Relaxed surfaces of IrCo7Li8C32O32 (P-43m)

Miller indices refer to the conventional cell with roughly a = 11.2 Å. A slab's termination, or an adsorbate's site, needn't be the most stable one. Unless it was free, the lattice is the bulk crystal's, which may come from another functional.

A (111) slab (64 C, 14 Co, 2 Ir, 16 Li and 64 O atoms), relaxed in r2SCAN with the first 68 atoms held:
160
Lattice="15.789 0 0 7.8945 13.6737 0 0 0 28.6452" pbc="T T F"
C 6.36 3.672 11.37
C 9.429 3.672 11.37
C 14.389 3.729 11.41
C 17.189 3.729 11.41
C 15.789 6.195 11.44
C 7.895 6.33 11.37
C 10.424 10.597 11.41
C 13.26 10.576 11.44
C 18.318 10.576 11.44
C 21.154 10.597 11.41
C 11.823 13.022 11.41
C 19.755 13.022 11.41
O 0 0 11.671
O 11.851 6.842 11.671
O 19.727 6.842 11.671
O 15.789 13.663 11.671
Ir 7.895 4.558 11.996
Co 15.789 4.558 11.996
Co 11.842 11.395 11.996
Co 19.736 11.395 11.996
Li 0 0 13.614
Li 7.895 0.006 13.606
Li 3.952 6.834 13.606
Li 11.837 6.834 13.606
C 15.789 4.579 13.726
C 11.86 11.384 13.726
C 19.718 11.384 13.726
C 7.895 4.558 13.876
O 1.585 0.915 14.243
O 14.204 0.915 14.243
O 7.895 11.844 14.243
O 6.31 0.904 14.259
O 9.479 0.904 14.259
O 3.938 5.012 14.259
O 11.851 5.012 14.259
O 13.423 7.75 14.253
O 18.155 7.75 14.253
O 5.523 7.757 14.259
O 10.266 7.757 14.259
O 15.789 11.848 14.253
C 2.533 1.462 14.637
C 5.362 1.458 14.643
C 10.427 1.458 14.643
C 13.256 1.462 14.637
C 3.944 3.914 14.643
C 11.845 3.914 14.643
C 6.476 8.301 14.643
C 9.313 8.301 14.643
C 14.373 8.298 14.641
C 17.205 8.298 14.641
C 7.895 10.749 14.637
C 15.789 10.751 14.641
O 15.789 4.61 14.888
O 11.887 11.369 14.888
O 19.691 11.369 14.888
O 7.895 4.558 15.039
Co 3.947 2.279 15.219
Co 11.842 2.279 15.219
Co 7.895 9.116 15.219
Co 15.789 9.116 15.219
Li 15.789 4.664 16.793
Li 11.934 11.341 16.793
Li 19.644 11.341 16.793
Li 7.895 4.558 16.944
C 3.951 2.281 16.953
C 11.838 2.281 16.953
C 7.895 9.112 16.953
C 15.789 9.116 16.954
O 7.895 2.804 8.081
O 6.376 5.435 8.081
O 9.413 5.435 8.081
O 15.789 2.817 8.159
O 14.281 5.431 8.157
O 17.297 5.431 8.157
O 11.844 9.652 8.157
O 19.734 9.652 8.157
O 10.334 12.265 8.159
O 13.352 12.264 8.157
O 18.226 12.264 8.157
O 21.244 12.265 8.159
C 7.895 1.661 8.3
C 15.789 1.667 8.337
C 5.386 6.006 8.3
C 10.404 6.006 8.3
C 13.283 6.004 8.338
C 18.295 6.004 8.338
C 11.841 8.502 8.338
C 19.737 8.502 8.338
C 9.338 12.84 8.337
C 14.347 12.842 8.338
C 17.231 12.842 8.338
C 22.24 12.84 8.337
Co 0 0 8.797
Co 7.895 0.004 8.796
Li 7.895 4.558 8.838
Co 3.951 6.835 8.796
Co 11.839 6.835 8.796
Li 15.789 4.561 8.943
Li 11.844 11.393 8.943
Li 19.734 11.393 8.943
C 0 0 10.51
C 7.895 0.004 10.51
C 3.95 6.835 10.51
C 11.839 6.835 10.51
O 3.903 0.473 11.108
O 11.886 0.473 11.108
O 2.361 3.143 11.108
O 5.387 3.11 11.056
O 10.402 3.11 11.056
O 13.428 3.143 11.108
O 7.895 7.453 11.056
O 6.353 10.057 11.108
O 9.436 10.057 11.108
O 15.789 7.328 11.167
O 14.241 10.01 11.167
O 17.337 10.01 11.167
Li 3.88 2.24 12.128
Li 11.909 2.24 12.128
Li 7.895 9.194 12.128
Li 15.789 9.116 12.164
O 15.789 2.856 17.232
O 14.186 5.528 17.165
O 17.392 5.528 17.165
O 11.88 9.522 17.165
O 19.698 9.522 17.165
O 10.368 12.246 17.232
O 21.21 12.246 17.232
O 13.483 12.298 17.165
O 18.095 12.298 17.165
O 7.895 2.739 17.344
O 6.319 5.467 17.344
O 9.47 5.467 17.344
C 13.245 6.042 17.631
C 18.333 6.042 17.631
C 11.855 8.449 17.631
C 19.723 8.449 17.631
C 14.399 12.856 17.631
C 17.179 12.856 17.631
C 7.895 1.637 17.732
C 15.789 1.771 17.673
C 5.365 6.019 17.732
C 10.424 6.019 17.732
C 9.428 12.788 17.673
C 22.15 12.788 17.673
O 3.958 2.285 18.094
O 11.831 2.285 18.094
O 7.895 9.104 18.094
O 15.789 9.116 18.095
Co 11.849 6.841 18.219
Co 19.729 6.841 18.219
Co 15.789 13.665 18.219
Ir 0 0 18.251
C 11.901 6.871 19.999
C 19.678 6.871 19.999
C 15.789 13.606 19.999
C 0 0 20.189
O 11.936 6.891 21.14
O 19.642 6.891 21.14
O 15.789 13.565 21.14
O 0 0 21.332

A (110) slab (64 C, 14 Co, 2 Ir, 16 Li and 64 O atoms), relaxed in r2SCAN with the first 80 atoms held:
160
Lattice="11.1645 0 0 0 15.789 0 0 0 31.0222" pbc="T T F"
O 7.246 0 12.017
O 1.712 7.895 11.976
O 7.255 7.895 12.011
O 1.757 0 12.129
C 1.003 3.951 12.177
C 6.572 3.966 12.174
C 1.003 11.838 12.177
C 6.572 11.823 12.174
O 3.934 6.323 13.547
Li 2.856 7.895 13.5
O 3.934 9.466 13.547
Li 8.377 0 13.587
O 3.934 1.571 13.637
O 9.487 1.585 13.601
C 4.592 2.529 13.61
C 10.162 2.533 13.595
Co 0 3.947 13.592
Co 5.582 3.947 13.592
C 4.592 5.365 13.574
C 10.162 5.362 13.588
O 9.487 6.31 13.582
Li 8.377 7.895 13.597
O 9.487 9.479 13.582
C 4.592 10.424 13.574
C 10.162 10.427 13.588
Co 0 11.842 13.592
Co 5.582 11.842 13.592
C 4.592 13.26 13.61
C 10.162 13.256 13.595
O 3.934 14.218 13.637
O 9.487 14.204 13.601
Li 2.856 0 13.684
C 1.003 3.944 15.006
C 6.572 3.929 15.01
C 1.003 11.845 15.006
C 6.572 11.86 15.01
O 1.757 7.895 15.055
O 1.712 0 15.208
O 7.255 0 15.173
O 7.246 7.895 15.167
O 1.677 3.938 15.954
O 7.231 3.902 15.968
C 1.085 7.895 16.004
O 1.677 11.851 15.954
O 7.231 11.887 15.968
C 1.016 0 16.139
C 6.584 0 16.123
C 6.58 7.895 16.121
Co 0 0 17.539
Co 5.582 0 17.539
C 4.581 1.416 17.539
C 10.149 1.4 17.539
O 9.453 2.331 17.539
O 3.909 2.366 17.539
Li 8.308 3.855 17.539
Li 2.788 3.952 17.539
O 9.408 5.41 17.539
O 3.919 5.523 17.539
C 10.079 6.36 17.539
C 4.585 6.476 17.539
Ir 0 7.895 17.539
Co 5.582 7.895 17.539
C 4.585 9.313 17.539
C 10.079 9.429 17.539
O 3.919 10.266 17.539
O 9.408 10.379 17.539
Li 2.788 11.837 17.539
Li 8.308 11.934 17.539
O 3.909 13.423 17.539
O 9.453 13.458 17.539
C 4.581 14.373 17.539
C 10.149 14.389 17.539
C 1.016 0 18.939
C 6.584 0 18.955
C 6.58 7.895 18.957
O 1.677 3.938 19.124
O 7.231 3.902 19.111
C 1.085 7.895 19.074
O 1.677 11.851 19.124
O 7.231 11.887 19.111
O 2.054 0 7.213
O 7.405 0 7.31
O 1.838 7.895 7.283
O 7.382 7.895 7.324
C 1.322 0 8.096
C 6.702 0 8.216
C 1.137 7.895 8.19
C 6.677 7.895 8.229
C 10.164 1.51 9.483
O 9.444 2.434 9.46
O 9.444 13.355 9.46
C 10.164 14.279 9.483
Ir 0.095 0 9.581
Co 5.626 0 9.623
C 4.636 1.405 9.576
O 3.95 2.354 9.573
O 3.921 5.546 9.59
O 9.498 5.583 9.559
C 4.61 6.491 9.593
C 10.217 6.506 9.559
Co 0.064 7.895 9.6
Co 5.604 7.895 9.637
C 4.61 9.298 9.593
C 10.217 9.283 9.559
O 3.921 10.243 9.59
O 9.498 10.206 9.559
O 3.95 13.435 9.573
C 4.636 14.384 9.576
Li 8.537 4.015 9.849
Li 8.537 11.774 9.849
Li 3.019 3.938 9.899
Li 3.019 11.851 9.899
C 6.605 0 11.042
C 1.057 7.895 11.01
C 6.597 7.895 11.048
C 1.14 0 11.137
O 1.678 3.955 11.228
O 7.232 3.986 11.214
O 1.678 11.834 11.228
O 7.232 11.803 11.214
O 1.702 0 19.88
O 7.256 0 19.907
O 7.253 7.895 19.908
O 1.755 7.895 20.028
C 1.031 3.927 20.095
C 6.602 3.901 20.094
C 1.031 11.862 20.095
C 6.602 11.888 20.094
Li 8.7 7.895 21.127
Li 2.999 0 21.254
Li 8.586 0 21.252
Li 3.127 7.895 21.336
Co 0.048 3.924 21.511
Co 5.647 3.902 21.528
C 10.229 5.333 21.546
O 9.547 6.284 21.533
O 9.547 9.505 21.533
C 10.229 10.456 21.546
Co 0.048 11.865 21.511
Co 5.647 11.887 21.528
O 3.906 1.597 21.581
O 9.503 1.594 21.561
C 4.62 2.524 21.577
C 10.207 2.53 21.559
C 4.689 5.327 21.614
O 4.021 6.288 21.641
O 4.021 9.501 21.641
C 4.689 10.462 21.614
C 4.62 13.265 21.577
C 10.207 13.259 21.559
O 3.906 14.192 21.581
O 9.503 14.195 21.561
C 1.125 3.92 22.917
C 6.751 3.856 22.913
C 1.125 11.869 22.917
C 6.751 11.933 22.913
O 7.473 3.824 23.803
O 1.832 3.92 23.82
O 1.832 11.869 23.82
O 7.473 11.965 23.803

A (100) slab (32 C, 7 Co, 1 Ir, 8 Li and 32 O atoms), relaxed in r2SCAN with the first 36 atoms held:
80
Lattice="11.1645 0 0 0 11.1645 0 0 0 25.5532" pbc="T T F"
C 6.58 1.003 11.019
C 4.592 4.592 11.032
C 10.162 4.585 11.019
C 1.003 6.58 11.019
C 6.572 6.572 11.032
C 4.585 10.162 11.019
C 1.085 1.085 11.102
C 10.079 10.079 11.102
O 7.246 1.677 11.694
O 3.934 3.934 11.728
O 9.487 3.919 11.694
O 1.677 7.246 11.694
O 7.231 7.231 11.728
O 3.919 9.487 11.694
O 1.757 1.757 11.773
O 9.408 9.408 11.773
Li 8.377 2.788 12.804
Li 2.788 8.377 12.804
Li 2.856 2.856 12.873
Li 8.308 8.308 12.873
O 9.487 1.677 13.935
O 7.255 3.909 13.926
O 3.909 7.255 13.926
O 1.677 9.487 13.935
O 3.934 1.712 13.95
O 1.712 3.934 13.95
O 9.453 7.231 13.95
O 7.231 9.453 13.95
C 4.592 1.016 14.609
C 10.162 1.003 14.601
C 1.016 4.592 14.609
C 6.584 4.581 14.597
C 4.581 6.584 14.597
C 10.149 6.572 14.609
C 6.572 10.149 14.609
C 1.003 10.162 14.601
O 9.24 1.327 8.101
O 7.377 9.822 8.212
O 1.303 3.703 8.292
O 4.388 7.529 8.293
O 7.353 3.8 8.521
O 9.369 7.347 8.531
O 2.216 9.577 8.517
O 3.547 1.63 8.645
Li 1.625 1.884 8.598
Li 4.132 9.371 8.577
C 9.97 0.822 8.824
C 6.647 10.348 8.922
C 0.809 4.534 8.962
C 4.82 6.663 8.958
C 1.317 10.106 9.049
C 6.659 4.497 9.111
C 10.077 6.66 9.119
C 4.406 1.029 9.159
Co 5.53 0.029 10.011
Co 5.602 5.574 10.033
Co 11.147 5.591 10.033
Ir 0.07 11.129 10.003
Co 5.609 0.026 15.609
Co 5.607 5.605 15.606
Co 11.135 5.564 15.589
Co 11.132 11.144 15.58
C 6.441 1.233 16.524
C 6.426 6.813 16.528
C 9.999 10.286 16.543
C 1.028 0.939 16.624
C 4.495 4.652 16.608
C 10.007 4.706 16.557
C 1.031 6.535 16.62
C 4.495 10.253 16.625
Li 7.251 4.059 17.019
Li 7.242 9.629 17.033
O 6.909 2.149 17.074
O 6.888 7.73 17.083
O 9.114 9.797 17.143
O 9.122 4.218 17.157
O 1.727 1.546 17.3
O 3.762 4.053 17.252
O 1.732 7.152 17.288
O 3.759 9.669 17.278
